Relaxed crystal structures

SrI2 (Pnma), relaxed in r2SCAN:
{"group": "Pnma", "cell": {"a": 8.643, "b": 5.253, "c": 10.478}, "sites": [["Sr", "4c", 0.2409, 0.25, 0.1033], ["I", "4c", 0.1413, 0.25, 0.4192], ["I", "4c", 0.0119, 0.25, 0.8398]]}

SrBiI (P4/nmm), relaxed in r2SCAN:
{"group": "P4/nmm", "origin": 2, "cell": {"a": 4.6, "c": 10.202}, "sites": [["Bi", "2a", 0.75, 0.25, 0], ["Sr", "2c", 0.25, 0.25, 0.2653], ["I", "2c", 0.25, 0.25, 0.6214]]}

SrPbI (P4/nmm), relaxed in r2SCAN:
{"group": "P4/nmm", "origin": 2, "cell": {"a": 4.518, "c": 10.656}, "sites": [["Pb", "2a", 0.75, 0.25, 0], ["Sr", "2c", 0.25, 0.25, 0.2638], ["I", "2c", 0.25, 0.25, 0.618]]}

SrSbI (P4/nmm), relaxed in r2SCAN:
{"group": "P4/nmm", "origin": 2, "cell": {"a": 4.452, "c": 10.459}, "sites": [["Sb", "2a", 0.75, 0.25, 0], ["Sr", "2c", 0.25, 0.25, 0.2528], ["I", "2c", 0.25, 0.25, 0.6258]]}

SrTeI (P4/nmm), relaxed in r2SCAN:
{"group": "P4/nmm", "origin": 2, "cell": {"a": 4.741, "c": 9.535}, "sites": [["Te", "2a", 0.75, 0.25, 0], ["Sr", "2c", 0.25, 0.25, 0.2541], ["I", "2c", 0.25, 0.25, 0.6258]]}

AgSrI (Pnma), relaxed in r2SCAN:
{"group": "Pnma", "cell": {"a": 8.552, "b": 4.8, "c": 9.662}, "sites": [["Sr", "4c", 0.2336, 0.25, 0.1619], ["Ag", "4c", 0.0787, 0.25, 0.4855], ["I", "4c", 0.0595, 0.25, 0.8418]]}

Sr3BiI3 (R-3c), relaxed in r2SCAN:
{"group": "R-3c", "cell": {"a": 15.375, "c": 8.467}, "sites": [["Sr", "18e", 0.1649, 0, 0.25], ["Bi", "6b", 0, 0, 0], ["I", "18e", 0.4484, 0, 0.25]]}

Sr3BiI3 (Pm-3m), relaxed in r2SCAN:
{"group": "Pm-3m", "cell": {"a": 6.727}, "sites": [["Bi", "1a", 0, 0, 0], ["Sr", "3d", 0.5, 0, 0], ["I", "3c", 0, 0.5, 0.5]]}
